Relaxed structures from a DFT study of Al(CH3)2Br adsorbed on Al-terminated Al3Ti(110)

They can include metastable forms and reference structures, such as a clean host or a free molecule. Learned potentials proposed many of the starting structures, and made any amorphous part.

A slab (Al67BrC2H6Ti18), relaxed in rev-vdW-DF2 with the first 48 atoms held:
94
Lattice="10.842 0 0 -2.7105 12.9145 0 0 0 25" pbc="T T F"
Al 1.355 2.152 6
Al 4.066 2.152 6
Al 6.776 2.152 6
Al 9.487 2.152 6
Al -1.355 6.457 6
Al 1.355 6.457 6
Al 4.066 6.457 6
Al 6.776 6.457 6
Al -1.355 10.762 6
Al 1.355 10.762 6
Al 4.066 10.762 6
Al 6.776 10.762 6
Al 0 0 7.355
Ti 2.711 0 7.355
Al 5.421 0 7.355
Ti 8.132 0 7.355
Ti 0 4.305 7.355
Al 2.71 4.305 7.355
Ti 5.421 4.305 7.355
Al 8.132 4.305 7.355
Al 0 8.61 7.355
Ti 2.711 8.61 7.355
Al 5.421 8.61 7.355
Ti 8.131 8.61 7.355
Al 1.355 2.152 8.71
Al 4.066 2.152 8.71
Al 6.776 2.152 8.71
Al 9.487 2.152 8.71
Al -1.355 6.457 8.71
Al 1.355 6.457 8.71
Al 4.066 6.457 8.71
Al 6.776 6.457 8.71
Al -1.355 10.762 8.71
Al 1.355 10.762 8.71
Al 4.066 10.762 8.71
Al 6.776 10.762 8.71
Ti 0 0 10.066
Al 2.711 0 10.066
Ti 5.421 0 10.066
Al 8.132 0 10.066
Al 0 4.305 10.066
Ti 2.71 4.305 10.066
Al 5.421 4.305 10.066
Ti 8.132 4.305 10.066
Ti 0 8.61 10.066
Al 2.711 8.61 10.066
Ti 5.421 8.61 10.066
Al 8.131 8.61 10.066
Al 1.349 2.148 11.408
Al 4.061 2.155 11.384
Al 6.767 2.156 11.424
Al 9.48 2.154 11.381
Al -1.355 6.455 11.369
Al 1.356 6.457 11.403
Al 4.066 6.457 11.36
Al -1.349 10.759 11.408
Al 1.363 10.766 11.406
Al 4.071 10.757 11.407
Al 6.783 10.76 11.407
Al 6.769 6.458 11.5
Ti 8.142 0 12.781
Ti -0.01 4.3 12.771
Ti 5.379 4.298 12.8
Ti 2.711 8.612 12.775
Ti 8.154 8.608 12.762
Ti 0 12.908 12.776
Al 2.67 4.296 12.915
Al 5.435 0.019 12.977
Al 8.107 4.319 12.981
Al 0.01 8.626 12.957
Al 5.439 8.569 12.967
Al -2.704 12.889 12.965
Al 4.007 2.102 13.992
Al 9.511 2.135 14.015
Al -1.329 6.458 13.994
Al 4.008 6.47 13.963
Al 1.341 2.146 14.065
Al 1.341 6.453 14.051
Al 6.781 10.739 14.063
Al -1.353 10.752 14.065
Al 1.365 10.759 14.061
Al 4.078 10.768 14.061
Al 6.81 2.141 14.169
Al 6.781 6.476 14.372
Al 5.087 4.225 15.457
C 6.799 6.782 16.372
Br 6.79 2.642 16.647
H 7.464 7.642 16.552
H 3.125 5.247 16.844
H 5.808 7.037 16.782
H 7.2 5.928 16.944
C 3.996 4.608 17.059
H 3.625 3.662 17.486
H 4.605 5.104 17.83

A slab (Al67BrC2H6Ti18), relaxed in rev-vdW-DF2 with the first 48 atoms held:
94
Lattice="10.842 0 0 -2.7105 12.9145 0 0 0 25" pbc="T T F"
Al 1.355 2.152 6
Al 4.066 2.152 6
Al 6.776 2.152 6
Al 9.487 2.152 6
Al -1.355 6.457 6
Al 1.355 6.457 6
Al 4.066 6.457 6
Al 6.776 6.457 6
Al -1.355 10.762 6
Al 1.355 10.762 6
Al 4.066 10.762 6
Al 6.776 10.762 6
Al 0 0 7.355
Ti 2.711 0 7.355
Al 5.421 0 7.355
Ti 8.132 0 7.355
Ti 0 4.305 7.355
Al 2.71 4.305 7.355
Ti 5.421 4.305 7.355
Al 8.132 4.305 7.355
Al 0 8.61 7.355
Ti 2.711 8.61 7.355
Al 5.421 8.61 7.355
Ti 8.131 8.61 7.355
Al 1.355 2.152 8.71
Al 4.066 2.152 8.71
Al 6.776 2.152 8.71
Al 9.487 2.152 8.71
Al -1.355 6.457 8.71
Al 1.355 6.457 8.71
Al 4.066 6.457 8.71
Al 6.776 6.457 8.71
Al -1.355 10.762 8.71
Al 1.355 10.762 8.71
Al 4.066 10.762 8.71
Al 6.776 10.762 8.71
Ti 0 0 10.066
Al 2.711 0 10.066
Ti 5.421 0 10.066
Al 8.132 0 10.066
Al 0 4.305 10.066
Ti 2.71 4.305 10.066
Al 5.421 4.305 10.066
Ti 8.132 4.305 10.066
Ti 0 8.61 10.066
Al 2.711 8.61 10.066
Ti 5.421 8.61 10.066
Al 8.131 8.61 10.066
Al 6.772 2.148 11.38
Al 1.354 2.151 11.408
Al 4.068 2.154 11.409
Al 9.481 2.155 11.408
Al 4.068 6.447 11.397
Al -1.349 6.456 11.36
Al 1.357 6.455 11.369
Al -1.354 10.768 11.408
Al 1.362 10.766 11.409
Al 4.068 10.755 11.407
Al 6.782 10.76 11.403
Al 6.778 6.457 11.483
Ti 8.155 8.618 12.746
Ti 2.714 0.006 12.791
Ti -0.002 4.305 12.768
Ti 5.415 4.309 12.809
Ti 2.708 8.598 12.768
Ti 5.428 12.903 12.784
Al 2.695 4.322 12.906
Al 0.008 8.648 12.949
Al 8.13 4.35 12.985
Al 5.431 8.545 12.986
Al -2.705 12.907 12.974
Al 2.715 12.91 12.971
Al 4.046 2.146 14.041
Al 6.818 2.12 13.996
Al -1.312 6.468 13.978
Al 1.328 6.464 14.004
Al 1.354 2.164 14.065
Al 9.5 2.152 14.057
Al 4.007 6.453 14.121
Al 4.069 10.74 14.059
Al 6.784 10.733 14.054
Al -1.353 10.756 14.065
Al 1.37 10.754 14.069
Al 6.824 6.532 14.341
Al 5.377 4.316 15.49
C 7.064 6.873 16.327
H 7.494 7.887 16.38
Br 3.539 5.766 16.58
H 7.791 6.178 16.779
H 6.149 6.861 16.936
H 7.203 3.196 16.96
C 6.194 3.603 17.14
H 5.572 2.786 17.542
H 6.271 4.38 17.915

A slab (Al67BrC2H6Ti18), relaxed in rev-vdW-DF2 with the first 48 atoms held:
94
Lattice="10.842 0 0 -2.7105 12.9145 0 0 0 25" pbc="T T F"
Al 1.355 2.152 6
Al 4.066 2.152 6
Al 6.776 2.152 6
Al 9.487 2.152 6
Al -1.355 6.457 6
Al 1.355 6.457 6
Al 4.066 6.457 6
Al 6.776 6.457 6
Al -1.355 10.762 6
Al 1.355 10.762 6
Al 4.066 10.762 6
Al 6.776 10.762 6
Al 0 0 7.355
Ti 2.711 0 7.355
Al 5.421 0 7.355
Ti 8.132 0 7.355
Ti 0 4.305 7.355
Al 2.71 4.305 7.355
Ti 5.421 4.305 7.355
Al 8.132 4.305 7.355
Al 0 8.61 7.355
Ti 2.711 8.61 7.355
Al 5.421 8.61 7.355
Ti 8.131 8.61 7.355
Al 1.355 2.152 8.71
Al 4.066 2.152 8.71
Al 6.776 2.152 8.71
Al 9.487 2.152 8.71
Al -1.355 6.457 8.71
Al 1.355 6.457 8.71
Al 4.066 6.457 8.71
Al 6.776 6.457 8.71
Al -1.355 10.762 8.71
Al 1.355 10.762 8.71
Al 4.066 10.762 8.71
Al 6.776 10.762 8.71
Ti 0 0 10.066
Al 2.711 0 10.066
Ti 5.421 0 10.066
Al 8.132 0 10.066
Al 0 4.305 10.066
Ti 2.71 4.305 10.066
Al 5.421 4.305 10.066
Ti 8.132 4.305 10.066
Ti 0 8.61 10.066
Al 2.711 8.61 10.066
Ti 5.421 8.61 10.066
Al 8.131 8.61 10.066
Al 1.348 2.143 11.404
Al 4.059 2.155 11.41
Al 6.771 2.155 11.409
Al 9.479 2.152 11.405
Al -1.351 6.459 11.382
Al 1.361 6.452 11.405
Al 4.073 6.46 11.382
Al 6.785 6.46 11.427
Al -1.356 10.761 11.363
Al 1.354 10.762 11.405
Al 4.065 10.76 11.367
Al 6.783 10.762 11.499
Ti 8.11 0.002 12.761
Ti -0.001 4.29 12.776
Ti 5.409 4.314 12.78
Ti 2.72 8.604 12.771
Ti 8.174 8.603 12.799
Ti -0.002 12.913 12.774
Al 0.04 8.603 12.915
Al 5.411 0.021 12.962
Al 2.702 4.285 12.958
Al 8.117 4.317 12.983
Al 5.446 8.622 12.98
Al 8.112 12.868 12.965
Al -1.3 6.404 13.989
Al 4.04 6.444 14.016
Al -1.296 10.775 13.966
Al 4.04 10.764 13.992
Al 1.346 2.142 14.056
Al 9.473 2.123 14.059
Al 4.063 2.155 14.068
Al 6.771 2.156 14.066
Al 1.367 6.452 14.062
Al 1.37 10.76 14.054
Al 6.743 6.445 14.173
Al 6.772 10.777 14.369
Al 8.47 8.528 15.456
C 6.744 11.084 16.368
H 6.082 11.947 16.546
Br 6.754 6.961 16.648
H -0.382 9.503 16.837
H 7.732 11.331 16.787
H 6.334 10.23 16.934
C -1.274 8.896 17.057
H -0.939 7.944 17.499
H -1.87 9.424 17.818

A slab (Al67BrC2H6Ti18), relaxed in rev-vdW-DF2 with the first 48 atoms held:
94
Lattice="10.842 0 0 -2.7105 12.9145 0 0 0 25" pbc="T T F"
Al 1.355 2.152 6
Al 4.066 2.152 6
Al 6.776 2.152 6
Al 9.487 2.152 6
Al -1.355 6.457 6
Al 1.355 6.457 6
Al 4.066 6.457 6
Al 6.776 6.457 6
Al -1.355 10.762 6
Al 1.355 10.762 6
Al 4.066 10.762 6
Al 6.776 10.762 6
Al 0 0 7.355
Ti 2.711 0 7.355
Al 5.421 0 7.355
Ti 8.132 0 7.355
Ti 0 4.305 7.355
Al 2.71 4.305 7.355
Ti 5.421 4.305 7.355
Al 8.132 4.305 7.355
Al 0 8.61 7.355
Ti 2.711 8.61 7.355
Al 5.421 8.61 7.355
Ti 8.131 8.61 7.355
Al 1.355 2.152 8.71
Al 4.066 2.152 8.71
Al 6.776 2.152 8.71
Al 9.487 2.152 8.71
Al -1.355 6.457 8.71
Al 1.355 6.457 8.71
Al 4.066 6.457 8.71
Al 6.776 6.457 8.71
Al -1.355 10.762 8.71
Al 1.355 10.762 8.71
Al 4.066 10.762 8.71
Al 6.776 10.762 8.71
Ti 0 0 10.066
Al 2.711 0 10.066
Ti 5.421 0 10.066
Al 8.132 0 10.066
Al 0 4.305 10.066
Ti 2.71 4.305 10.066
Al 5.421 4.305 10.066
Ti 8.132 4.305 10.066
Ti 0 8.61 10.066
Al 2.711 8.61 10.066
Ti 5.421 8.61 10.066
Al 8.131 8.61 10.066
Al 1.353 2.154 11.408
Al 4.069 2.155 11.407
Al 6.78 2.153 11.396
Al 9.483 2.152 11.399
Al -1.356 6.457 11.407
Al 1.356 6.459 11.408
Al 4.064 6.461 11.405
Al 6.779 6.46 11.405
Al -1.357 10.76 11.409
Al 1.358 10.761 11.411
Al 4.071 10.755 11.41
Al 6.771 10.755 11.409
Ti 2.711 0.003 12.78
Ti 0.002 4.307 12.787
Ti 5.422 4.32 12.791
Ti 2.704 8.614 12.766
Ti 8.139 8.615 12.766
Ti 5.422 12.905 12.802
Al 5.421 8.649 12.906
Al 0.008 0.009 12.956
Al 5.414 0.007 12.957
Al 2.712 4.318 12.974
Al 8.132 4.313 12.979
Al 0.001 8.614 12.96
Al 6.758 2.159 14.031
Al 9.507 2.158 14.033
Al 1.363 2.156 14.06
Al 4.062 2.158 14.06
Al -1.358 6.473 14.06
Al 1.357 6.471 14.061
Al 4.068 6.489 14.059
Al 6.779 6.49 14.06
Al -1.346 10.764 14.063
Al 1.349 10.763 14.066
Al 4.042 10.759 14.126
Al 6.8 10.758 14.125
Al 8.137 0.108 15.723
H 10.725 0.148 16.372
H 5.549 0.153 16.375
Br 5.435 10.234 16.376
C 6.505 0.476 16.816
C 9.771 0.478 16.812
H 6.413 1.547 17.066
H 9.87 1.55 17.056
H 3.923 12.853 17.773
H 6.93 12.861 17.771

A slab (Al67BrC2H6Ti18), relaxed in rev-vdW-DF2 with the first 48 atoms held:
94
Lattice="10.842 0 0 -2.7105 12.9145 0 0 0 25" pbc="T T F"
Al 1.355 2.152 6
Al 4.066 2.152 6
Al 6.776 2.152 6
Al 9.487 2.152 6
Al -1.355 6.457 6
Al 1.355 6.457 6
Al 4.066 6.457 6
Al 6.776 6.457 6
Al -1.355 10.762 6
Al 1.355 10.762 6
Al 4.066 10.762 6
Al 6.776 10.762 6
Al 0 0 7.355
Ti 2.711 0 7.355
Al 5.421 0 7.355
Ti 8.132 0 7.355
Ti 0 4.305 7.355
Al 2.71 4.305 7.355
Ti 5.421 4.305 7.355
Al 8.132 4.305 7.355
Al 0 8.61 7.355
Ti 2.711 8.61 7.355
Al 5.421 8.61 7.355
Ti 8.131 8.61 7.355
Al 1.355 2.152 8.71
Al 4.066 2.152 8.71
Al 6.776 2.152 8.71
Al 9.487 2.152 8.71
Al -1.355 6.457 8.71
Al 1.355 6.457 8.71
Al 4.066 6.457 8.71
Al 6.776 6.457 8.71
Al -1.355 10.762 8.71
Al 1.355 10.762 8.71
Al 4.066 10.762 8.71
Al 6.776 10.762 8.71
Ti 0 0 10.066
Al 2.711 0 10.066
Ti 5.421 0 10.066
Al 8.132 0 10.066
Al 0 4.305 10.066
Ti 2.71 4.305 10.066
Al 5.421 4.305 10.066
Ti 8.132 4.305 10.066
Ti 0 8.61 10.066
Al 2.711 8.61 10.066
Ti 5.421 8.61 10.066
Al 8.131 8.61 10.066
Al 1.347 2.149 11.411
Al 4.059 2.148 11.408
Al 6.773 2.156 11.398
Al 9.484 2.159 11.404
Al 1.343 6.46 11.407
Al 4.054 6.456 11.379
Al 9.479 6.464 11.389
Al -1.357 10.761 11.417
Al 1.361 10.763 11.376
Al 4.073 10.757 11.408
Al 6.781 10.758 11.379
Al 6.777 6.447 11.495
Ti 5.381 4.288 12.743
Ti 8.131 0.015 12.775
Ti -0.017 4.318 12.787
Ti 2.715 8.611 12.773
Ti 8.127 8.62 12.807
Ti 0.008 12.905 12.781
Al 8.109 4.348 12.924
Al 0.012 8.666 12.907
Al 5.428 0.024 12.963
Al 2.681 4.287 12.957
Al 5.423 8.537 13.019
Al -2.699 12.911 12.979
Al 6.763 2.18 14.049
Al 4.011 6.432 14.016
Al -1.35 6.524 14.023
Al 1.401 10.779 14.018
Al 6.729 10.817 13.981
Al 1.346 2.153 14.071
Al 4.052 2.154 14.063
Al 9.475 2.168 14.056
Al 1.336 6.473 14.057
Al 4.068 10.76 14.054
Al -1.305 10.79 14.156
Al 6.709 6.264 14.364
Al 7.896 8.761 15.468
H 6.916 4.602 16.283
C 6.933 5.705 16.297
Br -1.041 10.127 16.606
H 7.865 6.023 16.793
H 5.683 8.479 16.798
H 6.089 6.048 16.913
C 6.691 8.853 17.034
H 6.608 9.901 17.363
H 7.088 8.269 17.878
